Relaxed crystal structures

Cu2HgGeS4 (Pmn21), relaxed in r2SCANh:
{"group": "Pmn2_1", "cell": {"a": 7.697, "b": 6.543, "c": 6.312}, "sites": [["Cu", "4b", 0.2494, 0.1711, 0], ["Hg", "2a", 0, 0.3445, 0.4964], ["Ge", "2a", 0, 0.6776, 0.0038], ["S", "2a", 0, 0.3463, 0.0936], ["S", "2a", 0, 0.7067, 0.6503], ["S", "4b", 0.2293, 0.8432, 0.1366]]}

Cu16Hg7CdGe8S32 (Cm), relaxed in r2SCANh:
{"group": "Cm", "cell": {"a": 18.177, "b": 15.39, "c": 12.619, "beta": 133.96}, "sites": [["Cu", "4b", 0, 0.1242, 0], ["Cu", "4b", 0.0004, 0.1245, 0.4995], ["Cu", "4b", 0.0003, 0.3752, 0.4996], ["Cu", "4b", 0.0004, 0.3754, 0.9996], ["Cu", "4b", 0.1714, 0.125, 0.4205], ["Cu", "4b", 0.171, 0.1253, 0.9204], ["Cu", "4b", 0.1715, 0.3746, 0.4209], ["Cu", "4b", 0.1717, 0.3747, 0.9208], ["Hg", "2a", 0.4134, 0, 0.1609], ["Hg", "2a", 0.4136, 0, 0.661], ["Hg", "2a", 0.9135, 0, 0.6614], ["Hg", "4b", 0.2584, 0.25, 0.2559], ["Hg", "4b", 0.2583, 0.2499, 0.7557], ["Cd", "2a", 0.9139, 0, 0.1642], ["Ge", "2a", 0.2471, 0, 0.2482], ["Ge", "2a", 0.247, 0, 0.7484], ["Ge", "2a", 0.747, 0, 0.2482], ["Ge", "2a", 0.7472, 0, 0.7488], ["Ge", "4b", 0.4246, 0.2498, 0.1758], ["Ge", "4b", 0.4247, 0.25, 0.6761], ["S", "2a", 0.2325, 0, 0.057], ["S", "2a", 0.2326, 0, 0.5572], ["S", "2a", 0.4127, 0, 0.4587], ["S", "2a", 0.4127, 0, 0.9588], ["S", "2a", 0.7326, 0, 0.5575], ["S", "2a", 0.7337, 0, 0.0581], ["S", "2a", 0.9118, 0, 0.9606], ["S", "2a", 0.9126, 0, 0.4589], ["S", "4b", 0.0069, 0.1352, 0.3241], ["S", "4b", 0.0072, 0.1353, 0.8254], ["S", "4b", 0.0074, 0.3647, 0.3251], ["S", "4b", 0.0077, 0.3647, 0.8252], ["S", "4b", 0.1643, 0.1147, 0.2318], ["S", "4b", 0.1642, 0.1147, 0.7319], ["S", "4b", 0.1643, 0.3853, 0.232], ["S", "4b", 0.1642, 0.3852, 0.7317], ["S", "4b", 0.259, 0.2499, 0.0551], ["S", "4b", 0.2591, 0.2498, 0.5552], ["S", "4b", 0.4392, 0.2499, 0.0137], ["S", "4b", 0.4393, 0.2502, 0.5139]]}

Cu16Hg7Ge9S32 (Cm), no spin, relaxed in r2SCANh:
{"group": "Cm", "cell": {"a": 18.047, "b": 15.522, "c": 12.596, "beta": 133.82}, "sites": [["Cu", "4b", -0.0044, 0.1232, -0.0002], ["Cu", "4b", -0.0005, 0.126, 0.5027], ["Cu", "4b", -0.0021, 0.376, 0.4982], ["Cu", "4b", 0, 0.3755, 1], ["Cu", "4b", 0.1686, 0.1254, 0.42], ["Cu", "4b", 0.1693, 0.1253, 0.9218], ["Cu", "4b", 0.1715, 0.3747, 0.4209], ["Cu", "4b", 0.1751, 0.3763, 0.9245], ["Hg", "2a", 0.4092, 0, 0.155], ["Hg", "2a", 0.4118, 0, 0.6617], ["Hg", "2a", 0.9147, 0, 0.6644], ["Hg", "4b", 0.2566, 0.2485, 0.2561], ["Hg", "4b", 0.2571, 0.2497, 0.7564], ["Ge", "2a", 0.9279, 0, 0.1838], ["Ge", "2a", 0.2444, 0, 0.2479], ["Ge", "2a", 0.245, 0, 0.7475], ["Ge", "2a", 0.7495, 0, 0.25], ["Ge", "2a", 0.7437, 0, 0.7446], ["Ge", "4b", 0.4236, 0.2445, 0.1773], ["Ge", "4b", 0.4239, 0.2491, 0.6775], ["S", "2a", 0.2282, 0, 0.0551], ["S", "2a", 0.2283, 0, 0.5539], ["S", "2a", 0.4104, 0, 0.4584], ["S", "2a", 0.4117, 0, 0.9565], ["S", "2a", 0.7312, 0, 0.555], ["S", "2a", 0.7436, 0, 0.0642], ["S", "2a", 0.9072, 0, 0.9597], ["S", "2a", 0.9152, 0, 0.4619], ["S", "4b", 0.0072, 0.1462, 0.3311], ["S", "4b", 0.0043, 0.1361, 0.8254], ["S", "4b", 0.0056, 0.3696, 0.3235], ["S", "4b", 0.0079, 0.3654, 0.826], ["S", "4b", 0.1614, 0.1142, 0.2314], ["S", "4b", 0.1638, 0.1144, 0.7342], ["S", "4b", 0.1652, 0.3863, 0.2317], ["S", "4b", 0.1624, 0.3854, 0.7301], ["S", "4b", 0.2567, 0.249, 0.0544], ["S", "4b", 0.2571, 0.2497, 0.5547], ["S", "4b", 0.4387, 0.2486, 0.0152], ["S", "4b", 0.4381, 0.249, 0.5147]]}

CaCu16Hg7Ge8S32 (Cm), no spin, relaxed in r2SCANh:
{"group": "Cm", "cell": {"a": 18.155, "b": 15.503, "c": 12.62, "beta": 133.95}, "sites": [["Cu", "4b", -0.0012, 0.1247, 0.001], ["Cu", "4b", -0.0005, 0.1248, 0.5026], ["Cu", "4b", 0, 0.3761, 0.5008], ["Cu", "4b", 0, 0.3751, 1], ["Cu", "4b", 0.1733, 0.1255, 0.4223], ["Cu", "4b", 0.1713, 0.1257, 0.9228], ["Cu", "4b", 0.1713, 0.3748, 0.4227], ["Cu", "4b", 0.1732, 0.3747, 0.9228], ["Hg", "2a", 0.4097, 0, 0.1548], ["Hg", "2a", 0.4143, 0, 0.6638], ["Hg", "2a", 0.9152, 0, 0.6645], ["Hg", "4b", 0.2581, 0.2509, 0.2566], ["Hg", "4b", 0.2577, 0.2496, 0.7566], ["Ca", "2a", 0.9269, 0, 0.1873], ["Ge", "2a", 0.2465, 0, 0.2489], ["Ge", "2a", 0.2459, 0, 0.7479], ["Ge", "2a", 0.744, 0, 0.246], ["Ge", "2a", 0.7474, 0, 0.7479], ["Ge", "4b", 0.4259, 0.2448, 0.1792], ["Ge", "4b", 0.4247, 0.2499, 0.6774], ["S", "2a", 0.2299, 0, 0.056], ["S", "2a", 0.2305, 0, 0.5554], ["S", "2a", 0.412, 0, 0.4599], ["S", "2a", 0.4121, 0, 0.9565], ["S", "2a", 0.7327, 0, 0.5565], ["S", "2a", 0.7296, 0, 0.0564], ["S", "2a", 0.9113, 0, 0.9566], ["S", "2a", 0.9116, 0, 0.4562], ["S", "4b", 0.0135, 0.1479, 0.3372], ["S", "4b", 0.0068, 0.1358, 0.8259], ["S", "4b", 0.0062, 0.3699, 0.3248], ["S", "4b", 0.0077, 0.3643, 0.8259], ["S", "4b", 0.1641, 0.1147, 0.2324], ["S", "4b", 0.1644, 0.1142, 0.734], ["S", "4b", 0.1637, 0.3852, 0.2332], ["S", "4b", 0.1648, 0.3857, 0.7325], ["S", "4b", 0.2593, 0.2494, 0.0564], ["S", "4b", 0.2592, 0.2505, 0.5566], ["S", "4b", 0.4392, 0.249, 0.0155], ["S", "4b", 0.4391, 0.2491, 0.5152]]}

Cu16Hg7MnGe8S32 (Cm), relaxed in r2SCAN:
{"group": "Cm", "cell": {"a": 18.156, "b": 15.373, "c": 12.608, "beta": 133.96}, "sites": [["Cu", "4b", 0, 0.1224, 0], ["Cu", "4b", 0.0015, 0.1237, 0.4961], ["Cu", "4b", 0.0014, 0.3747, 0.4987], ["Cu", "4b", 0.0021, 0.3755, 0.9994], ["Cu", "4b", 0.1692, 0.1239, 0.4171], ["Cu", "4b", 0.1702, 0.1249, 0.9178], ["Cu", "4b", 0.1727, 0.3744, 0.4204], ["Cu", "4b", 0.1739, 0.3763, 0.9216], ["Hg", "2a", 0.4149, 0, 0.6594], ["Hg", "2a", 0.4156, 0, 0.1618], ["Hg", "2a", 0.914, 0, 0.6602], ["Hg", "4b", 0.2594, 0.2495, 0.2545], ["Hg", "4b", 0.2591, 0.25, 0.7539], ["Mn", "2a", 0.9146, 0, 0.1634], ["Ge", "2a", 0.2478, 0, 0.2468], ["Ge", "2a", 0.2481, 0, 0.7479], ["Ge", "2a", 0.7481, 0, 0.7496], ["Ge", "2a", 0.7492, 0, 0.2479], ["Ge", "4b", 0.4248, 0.251, 0.1734], ["Ge", "4b", 0.4259, 0.2498, 0.6755], ["S", "2a", 0.2328, 0, 0.0539], ["S", "2a", 0.2334, 0, 0.5553], ["S", "2a", 0.4152, 0, 0.4577], ["S", "2a", 0.4153, 0, 0.9591], ["S", "2a", 0.7324, 0, 0.5559], ["S", "2a", 0.7421, 0, 0.0617], ["S", "2a", 0.9128, 0, 0.9681], ["S", "2a", 0.9155, 0, 0.4604], ["S", "4b", 0.004, 0.13, 0.3168], ["S", "4b", 0.0083, 0.135, 0.8271], ["S", "4b", 0.0097, 0.3633, 0.3263], ["S", "4b", 0.0107, 0.3653, 0.8272], ["S", "4b", 0.1641, 0.1148, 0.2306], ["S", "4b", 0.1636, 0.1149, 0.7299], ["S", "4b", 0.1637, 0.3848, 0.7306], ["S", "4b", 0.165, 0.3854, 0.2312], ["S", "4b", 0.2581, 0.2487, 0.5509], ["S", "4b", 0.2578, 0.2496, 0.0509], ["S", "4b", 0.4412, 0.25, 0.0123], ["S", "4b", 0.4416, 0.251, 0.5131]]}

SrCu16Hg7Ge8S32 (Cm), relaxed in r2SCANh:
{"group": "Cm", "cell": {"a": 18.115, "b": 15.589, "c": 12.628, "beta": 133.94}, "sites": [["Sr", "2a", 0, 0, 0], ["Cu", "4b", 0.0562, 0.1248, 0.3037], ["Cu", "4b", 0.0559, 0.1261, 0.7983], ["Cu", "4b", 0.0567, 0.3747, 0.7974], ["Cu", "4b", 0.0568, 0.3768, 0.2978], ["Cu", "4b", 0.2278, 0.3751, 0.2193], ["Cu", "4b", 0.2297, 0.1262, 0.7225], ["Cu", "4b", 0.2304, 0.3753, 0.7205], ["Cu", "4b", 0.232, 0.1268, 0.2216], ["Hg", "2a", 0.4638, 0, 0.9471], ["Hg", "2a", 0.471, 0, 0.4616], ["Hg", "2a", 0.9731, 0, 0.4641], ["Hg", "4b", 0.3144, 0.25, 0.5545], ["Hg", "4b", 0.3149, 0.2516, 0.0544], ["Ge", "2a", 0.3019, 0, 0.5443], ["Ge", "2a", 0.303, 0, 0.0468], ["Ge", "2a", 0.8008, 0, 0.0421], ["Ge", "2a", 0.8038, 0, 0.5429], ["Ge", "4b", 0.4821, 0.2496, 0.4755], ["Ge", "4b", 0.4836, 0.2424, 0.979], ["S", "2a", 0.2843, 0, 0.3496], ["S", "2a", 0.285, 0, 0.8527], ["S", "2a", 0.4687, 0, 0.2579], ["S", "2a", 0.4687, 0, 0.752], ["S", "2a", 0.7877, 0, 0.8542], ["S", "2a", 0.7889, 0, 0.3513], ["S", "2a", 0.9691, 0, 0.2538], ["S", "2a", 0.9688, 0, 0.7458], ["S", "4b", 0.0619, 0.3732, 0.1204], ["S", "4b", 0.0642, 0.1365, 0.623], ["S", "4b", 0.0641, 0.3646, 0.623], ["S", "4b", 0.0765, 0.1573, 0.1473], ["S", "4b", 0.2207, 0.1146, 0.0304], ["S", "4b", 0.2207, 0.3855, 0.0303], ["S", "4b", 0.2221, 0.1143, 0.5332], ["S", "4b", 0.2219, 0.3862, 0.5299], ["S", "4b", 0.3162, 0.2497, 0.8544], ["S", "4b", 0.3165, 0.2516, 0.355], ["S", "4b", 0.496, 0.248, 0.313], ["S", "4b", 0.4964, 0.2488, 0.8142]]}

TlBiCu16Hg6Ge8S32 (Cm), no spin, relaxed in r2SCANh:
{"group": "Cm", "cell": {"a": 18.252, "b": 15.582, "c": 12.721, "beta": 134.36}, "sites": [["Cu", "4b", 0, 0.1273, 0], ["Cu", "4b", 0.0034, 0.1235, 0.5133], ["Cu", "4b", 0.0012, 0.3791, 0.502], ["Cu", "4b", 0.0064, 0.371, 1.0038], ["Cu", "4b", 0.1741, 0.1274, 0.424], ["Cu", "4b", 0.1764, 0.1255, 0.927], ["Cu", "4b", 0.1748, 0.3754, 0.423], ["Cu", "4b", 0.1781, 0.375, 0.926], ["Bi", "2a", 0.3932, 0, 0.1295], ["Hg", "2a", 0.4186, 0, 0.6723], ["Hg", "2a", 0.9157, 0, 0.6656], ["Hg", "4b", 0.2617, 0.2505, 0.2599], ["Hg", "4b", 0.2593, 0.2526, 0.7566], ["Tl", "2a", 0.9487, 0, 0.2048], ["Ge", "2a", 0.2425, 0, 0.2561], ["Ge", "2a", 0.2497, 0, 0.7437], ["Ge", "2a", 0.748, 0, 0.246], ["Ge", "2a", 0.7513, 0, 0.748], ["Ge", "4b", 0.4301, 0.2448, 0.1852], ["Ge", "4b", 0.428, 0.2498, 0.679], ["S", "2a", 0.2123, 0, 0.0532], ["S", "2a", 0.2295, 0, 0.5493], ["S", "2a", 0.4107, 0, 0.4615], ["S", "2a", 0.4202, 0, 0.9408], ["S", "2a", 0.7326, 0, 0.5534], ["S", "2a", 0.7302, 0, 0.0566], ["S", "2a", 0.9154, 0, 0.9436], ["S", "2a", 0.9157, 0, 0.4624], ["S", "4b", 0.0272, 0.1644, 0.365], ["S", "4b", 0.0102, 0.1369, 0.8267], ["S", "4b", 0.0074, 0.3759, 0.325], ["S", "4b", 0.0119, 0.3632, 0.8279], ["S", "4b", 0.1634, 0.1173, 0.2357], ["S", "4b", 0.1727, 0.1132, 0.7422], ["S", "4b", 0.1687, 0.3851, 0.2366], ["S", "4b", 0.1675, 0.387, 0.7338], ["S", "4b", 0.2629, 0.249, 0.0604], ["S", "4b", 0.2629, 0.2519, 0.5602], ["S", "4b", 0.4416, 0.2484, 0.02], ["S", "4b", 0.4427, 0.2479, 0.5187]]}

Cu16Hg6InGe8SbS32 (Cm), no spin, relaxed in r2SCANh:
{"group": "Cm", "cell": {"a": 18.239, "b": 15.56, "c": 12.614, "beta": 134.06}, "sites": [["Cu", "4b", 0, 0.125, 0], ["Cu", "4b", -0.0012, 0.1229, 0.4996], ["Cu", "4b", -0.0039, 0.3764, 0.4965], ["Cu", "4b", 0.0015, 0.3723, 0.9998], ["Cu", "4b", 0.1728, 0.124, 0.4229], ["Cu", "4b", 0.171, 0.1267, 0.9202], ["Cu", "4b", 0.1708, 0.3771, 0.4167], ["Cu", "4b", 0.1694, 0.375, 0.9174], ["Sb", "2a", 0.4648, 0, 0.1974], ["Hg", "2a", 0.4104, 0, 0.6506], ["Hg", "2a", 0.9183, 0, 0.6715], ["Hg", "4b", 0.2581, 0.2462, 0.2558], ["Hg", "4b", 0.2542, 0.249, 0.7491], ["In", "2a", 0.9103, 0, 0.1596], ["Ge", "2a", 0.2396, 0, 0.234], ["Ge", "2a", 0.2471, 0, 0.7494], ["Ge", "2a", 0.7475, 0, 0.2512], ["Ge", "2a", 0.7432, 0, 0.7446], ["Ge", "4b", 0.4209, 0.255, 0.1707], ["Ge", "4b", 0.4237, 0.2491, 0.6745], ["S", "2a", 0.2172, 0, 0.0417], ["S", "2a", 0.2323, 0, 0.556], ["S", "2a", 0.4087, 0, 0.4484], ["S", "2a", 0.4194, 0, 0.9602], ["S", "2a", 0.7335, 0, 0.5578], ["S", "2a", 0.7338, 0, 0.0558], ["S", "2a", 0.9113, 0, 0.9623], ["S", "2a", 0.9127, 0, 0.461], ["S", "4b", 0.0038, 0.1281, 0.3195], ["S", "4b", 0.0065, 0.1376, 0.825], ["S", "4b", 0.0157, 0.345, 0.3399], ["S", "4b", 0.0056, 0.3657, 0.8214], ["S", "4b", 0.1634, 0.1142, 0.2322], ["S", "4b", 0.1635, 0.1152, 0.7308], ["S", "4b", 0.1667, 0.3838, 0.2309], ["S", "4b", 0.1629, 0.3854, 0.7292], ["S", "4b", 0.2566, 0.2515, 0.0513], ["S", "4b", 0.258, 0.2498, 0.5514], ["S", "4b", 0.4368, 0.251, 0.01], ["S", "4b", 0.4402, 0.2506, 0.5146]]}

Cu16Hg7BeGe8S32 (Cm), relaxed in r2SCANh:
{"group": "Cm", "cell": {"a": 18.117, "b": 15.235, "c": 12.554, "beta": 133.85}, "sites": [["Cu", "4b", 0, 0.118, 0], ["Cu", "4b", 0.0029, 0.3736, 0.4957], ["Cu", "4b", 0.004, 0.1217, 0.49], ["Cu", "4b", 0.0052, 0.3757, 0.9995], ["Cu", "4b", 0.1673, 0.1216, 0.4129], ["Cu", "4b", 0.1715, 0.1245, 0.9154], ["Cu", "4b", 0.1772, 0.3747, 0.4209], ["Cu", "4b", 0.178, 0.378, 0.9234], ["Hg", "2a", 0.4175, 0, 0.6581], ["Hg", "2a", 0.4214, 0, 0.1678], ["Hg", "2a", 0.9151, 0, 0.6603], ["Hg", "4b", 0.2621, 0.2506, 0.753], ["Hg", "4b", 0.2627, 0.2486, 0.2556], ["Be", "2a", 0.9119, 0, 0.1594], ["Ge", "2a", 0.2504, 0, 0.246], ["Ge", "2a", 0.2515, 0, 0.7492], ["Ge", "2a", 0.7506, 0, 0.755], ["Ge", "2a", 0.7564, 0, 0.2489], ["Ge", "4b", 0.4256, 0.2565, 0.1699], ["Ge", "4b", 0.429, 0.2497, 0.6756], ["S", "2a", 0.2384, 0, 0.0564], ["S", "2a", 0.2389, 0, 0.5595], ["S", "2a", 0.4164, 0, 0.4554], ["S", "2a", 0.4169, 0, 0.9606], ["S", "2a", 0.7368, 0, 0.5628], ["S", "2a", 0.7597, 0, 0.0711], ["S", "2a", 0.9113, 0, 0.9828], ["S", "2a", 0.9183, 0, 0.4638], ["S", "4b", 0.0096, 0.1347, 0.8272], ["S", "4b", 0.0128, 0.3579, 0.3244], ["S", "4b", 0.0138, 0.3658, 0.8263], ["S", "4b", 0.1653, 0.384, 0.7292], ["S", "4b", 0.1662, 0.1152, 0.7275], ["S", "4b", 0.1668, 0.1145, 0.2293], ["S", "4b", 0.17, 0.3865, 0.2302], ["S", "4b", 0.2613, 0.2498, 0.0523], ["S", "4b", 0.262, 0.247, 0.5514], ["S", "4b", 0.4426, 0.2509, 0.0106], ["S", "4b", 0.4439, 0.2528, 0.5128], ["S", "4b", 0.4975, 0.3828, 0.3006]]}

Cu16Hg7ZnGe8S32 (Cm), relaxed in r2SCANh:
{"group": "Cm", "cell": {"a": 18.151, "b": 15.314, "c": 12.589, "beta": 133.9}, "sites": [["Cu", "4b", 0, 0.1214, 0], ["Cu", "4b", 0.002, 0.1233, 0.509], ["Cu", "4b", 0.0015, 0.3744, 0.505], ["Cu", "4b", 0.0025, 0.3756, 0.0054], ["Cu", "4b", 0.1695, 0.1238, 0.9218], ["Cu", "4b", 0.1712, 0.1249, 0.4242], ["Cu", "4b", 0.1741, 0.3747, 0.9271], ["Cu", "4b", 0.1741, 0.3763, 0.4264], ["Hg", "2a", 0.4152, 0, 0.1709], ["Hg", "2a", 0.4173, 0, 0.67], ["Hg", "2a", 0.9143, 0, 0.1677], ["Hg", "4b", 0.2603, 0.2493, 0.2649], ["Hg", "4b", 0.26, 0.2502, 0.7653], ["Zn", "2a", 0.9126, 0, 0.6636], ["Ge", "2a", 0.2486, 0, 0.2499], ["Ge", "2a", 0.249, 0, 0.7492], ["Ge", "2a", 0.7488, 0, 0.7456], ["Ge", "2a", 0.7512, 0, 0.2536], ["Ge", "4b", 0.425, 0.2529, 0.6769], ["Ge", "4b", 0.4266, 0.2499, 0.1773], ["S", "2a", 0.2353, 0, 0.4137], ["S", "2a", 0.2355, 0, 0.9126], ["S", "2a", 0.4144, 0, 0.3715], ["S", "2a", 0.4145, 0, 0.8693], ["S", "2a", 0.7347, 0, 0.9091], ["S", "2a", 0.7459, 0, 0.4272], ["S", "2a", 0.9117, 0, 0.8517], ["S", "2a", 0.9151, 0, 0.369], ["S", "4b", 0.0024, 0.1266, 0.6921], ["S", "4b", 0.0083, 0.135, 0.1903], ["S", "4b", 0.01, 0.3614, 0.6949], ["S", "4b", 0.0103, 0.3653, 0.1949], ["S", "4b", 0.1655, 0.1146, 0.1001], ["S", "4b", 0.165, 0.1149, 0.6001], ["S", "4b", 0.1647, 0.3847, 0.5985], ["S", "4b", 0.1668, 0.3858, 0.1023], ["S", "4b", 0.2604, 0.2486, 0.9672], ["S", "4b", 0.26, 0.2498, 0.4661], ["S", "4b", 0.4407, 0.2503, 0.8692], ["S", "4b", 0.4414, 0.2514, 0.3692]]}

Cu16Hg7SnGe8S32 (Cm), relaxed in r2SCANh:
{"group": "Cm", "cell": {"a": 18.056, "b": 15.574, "c": 12.627, "beta": 133.85}, "sites": [["Cu", "4b", 0, 0.1234, 0], ["Cu", "4b", 0.0015, 0.1249, 0.5015], ["Cu", "4b", 0.0011, 0.3744, 0.0087], ["Cu", "4b", 0.1723, 0.1255, 0.9213], ["Cu", "4b", 0.1727, 0.3742, 0.4254], ["Cu", "4b", 0.1728, 0.3739, 0.9238], ["Cu", "4b", 0.1765, 0.1234, 0.4257], ["Cu", "4b", 0.4986, 0.1254, 0.501], ["Hg", "2a", 0.4161, 0, 0.1671], ["Hg", "2a", 0.9088, 0, 0.6527], ["Hg", "2a", 0.9143, 0, 0.1642], ["Hg", "4b", 0.2588, 0.25, 0.2581], ["Hg", "4b", 0.2586, 0.2508, 0.7579], ["Sn", "2a", 0.4427, 0, 0.6953], ["Ge", "2a", 0.2449, 0, 0.2427], ["Ge", "2a", 0.25, 0, 0.7505], ["Ge", "2a", 0.7461, 0, 0.75], ["Ge", "2a", 0.7467, 0, 0.249], ["Ge", "4b", 0.4261, 0.2511, 0.1794], ["Ge", "4b", 0.4261, 0.2571, 0.6808], ["S", "2a", 0.2312, 0, 0.0524], ["S", "2a", 0.2433, 0, 0.5655], ["S", "2a", 0.4099, 0, 0.449], ["S", "2a", 0.4162, 0, 0.963], ["S", "2a", 0.7289, 0, 0.5566], ["S", "2a", 0.7295, 0, 0.055], ["S", "2a", 0.9121, 0, 0.9606], ["S", "2a", 0.9135, 0, 0.4573], ["S", "4b", 0.0063, 0.1282, 0.8239], ["S", "4b", 0.0069, 0.3634, 0.3262], ["S", "4b", 0.0093, 0.1347, 0.3276], ["S", "4b", 0.015, 0.3461, 0.845], ["S", "4b", 0.1633, 0.3856, 0.7335], ["S", "4b", 0.1646, 0.114, 0.232], ["S", "4b", 0.1665, 0.1138, 0.7331], ["S", "4b", 0.1666, 0.3856, 0.2376], ["S", "4b", 0.2589, 0.2505, 0.5568], ["S", "4b", 0.2596, 0.2494, 0.0575], ["S", "4b", 0.4397, 0.2519, 0.0166], ["S", "4b", 0.4405, 0.2514, 0.518]]}

PbCu16Hg7Ge8S32 (Cm), relaxed in r2SCANh:
{"group": "Cm", "cell": {"a": 18.14, "b": 15.549, "c": 12.642, "beta": 133.95}, "sites": [["Pb", "2a", 0, 0, 0], ["Cu", "4b", 0.0712, 0.125, 0.323], ["Cu", "4b", 0.071, 0.1264, 0.8173], ["Cu", "4b", 0.0712, 0.3747, 0.8167], ["Cu", "4b", 0.0712, 0.3765, 0.3173], ["Cu", "4b", 0.242, 0.3744, 0.2379], ["Cu", "4b", 0.244, 0.126, 0.7413], ["Cu", "4b", 0.2454, 0.1259, 0.2401], ["Cu", "4b", 0.245, 0.3743, 0.7393], ["Hg", "2a", 0.4799, 0, 0.9692], ["Hg", "2a", 0.4855, 0, 0.4809], ["Hg", "2a", 0.9862, 0, 0.4816], ["Hg", "4b", 0.3291, 0.2495, 0.5735], ["Hg", "4b", 0.3294, 0.2504, 0.0738], ["Ge", "2a", 0.3173, 0, 0.5645], ["Ge", "2a", 0.3177, 0, 0.0662], ["Ge", "2a", 0.8159, 0, 0.064], ["Ge", "2a", 0.8173, 0, 0.5603], ["Ge", "4b", 0.4963, 0.2497, 0.4944], ["Ge", "4b", 0.498, 0.244, 0.9979], ["S", "2a", 0.3013, 0, 0.3717], ["S", "2a", 0.3005, 0, 0.8729], ["S", "2a", 0.4833, 0, 0.2773], ["S", "2a", 0.4837, 0, 0.7731], ["S", "2a", 0.7978, 0, 0.8705], ["S", "2a", 0.8022, 0, 0.369], ["S", "2a", 0.9831, 0, 0.7622], ["S", "2a", 0.9836, 0, 0.2745], ["S", "4b", 0.0103, 0.2516, 0.3321], ["S", "4b", 0.0107, 0.2508, 0.8334], ["S", "4b", 0.0767, 0.3713, 0.1405], ["S", "4b", 0.0786, 0.1362, 0.6419], ["S", "4b", 0.0788, 0.3644, 0.6425], ["S", "4b", 0.0888, 0.1529, 0.1631], ["S", "4b", 0.2351, 0.1145, 0.0496], ["S", "4b", 0.2352, 0.3851, 0.0496], ["S", "4b", 0.2364, 0.3859, 0.549], ["S", "4b", 0.2367, 0.1142, 0.5525], ["S", "4b", 0.3309, 0.2498, 0.8741], ["S", "4b", 0.3307, 0.251, 0.3739]]}

Cu16MgHg7Ge8S32 (Cm), relaxed in r2SCANh:
{"group": "Cm", "cell": {"a": 18.16, "b": 15.37, "c": 12.604, "beta": 133.94}, "sites": [["Cu", "4b", 0, 0.1228, 0], ["Cu", "4b", 0.0012, 0.1239, 0.497], ["Cu", "4b", 0.001, 0.3748, 0.4988], ["Cu", "4b", 0.0016, 0.3755, 0.9992], ["Cu", "4b", 0.1711, 0.1244, 0.419], ["Cu", "4b", 0.1713, 0.1251, 0.9193], ["Cu", "4b", 0.1732, 0.3746, 0.4212], ["Cu", "4b", 0.1737, 0.3756, 0.9216], ["Mg", "2a", 0.9149, 0, 0.1658], ["Hg", "2a", 0.4153, 0, 0.162], ["Hg", "2a", 0.415, 0, 0.6606], ["Hg", "2a", 0.9146, 0, 0.6619], ["Hg", "4b", 0.2595, 0.2498, 0.2555], ["Hg", "4b", 0.2592, 0.2499, 0.7551], ["Ge", "2a", 0.248, 0, 0.2476], ["Ge", "2a", 0.2481, 0, 0.7483], ["Ge", "2a", 0.7481, 0, 0.7497], ["Ge", "2a", 0.7488, 0, 0.2481], ["Ge", "4b", 0.4253, 0.2504, 0.1746], ["Ge", "4b", 0.426, 0.2499, 0.676], ["S", "2a", 0.2338, 0, 0.0565], ["S", "2a", 0.2343, 0, 0.5575], ["S", "2a", 0.4137, 0, 0.4579], ["S", "2a", 0.4138, 0, 0.9588], ["S", "2a", 0.734, 0, 0.5585], ["S", "2a", 0.7404, 0, 0.0623], ["S", "2a", 0.9113, 0, 0.9656], ["S", "2a", 0.9139, 0, 0.4598], ["S", "4b", 0.0051, 0.1323, 0.3186], ["S", "4b", 0.0079, 0.1352, 0.8259], ["S", "4b", 0.0089, 0.3639, 0.325], ["S", "4b", 0.0095, 0.3649, 0.8255], ["S", "4b", 0.1651, 0.1146, 0.2312], ["S", "4b", 0.1647, 0.1147, 0.7307], ["S", "4b", 0.1647, 0.385, 0.731], ["S", "4b", 0.1656, 0.3855, 0.2315], ["S", "4b", 0.26, 0.2492, 0.5545], ["S", "4b", 0.2597, 0.2497, 0.0543], ["S", "4b", 0.4403, 0.2499, 0.0129], ["S", "4b", 0.4405, 0.2508, 0.5135]]}

Cu2BeGeS4 (Pmn21), no spin, relaxed in r2SCANh:
{"group": "Pmn2_1", "cell": {"a": 7.112, "b": 6.403, "c": 6.025}, "sites": [["Cu", "4b", 0.2505, 0.1687, 0], ["Be", "2a", 0, 0.3431, 0.5129], ["Ge", "2a", 0, 0.6554, 0.0102], ["S", "2a", 0, 0.3388, 0.1595], ["S", "2a", 0, 0.6476, 0.6386], ["S", "4b", 0.2582, 0.8288, 0.1237]]}

BeS (F-43m), no spin, relaxed in r2SCANh:
{"group": "F-43m", "cell": {"a": 4.864}, "sites": [["Be", "4a", 0, 0, 0], ["S", "4c", 0.25, 0.25, 0.25]]}
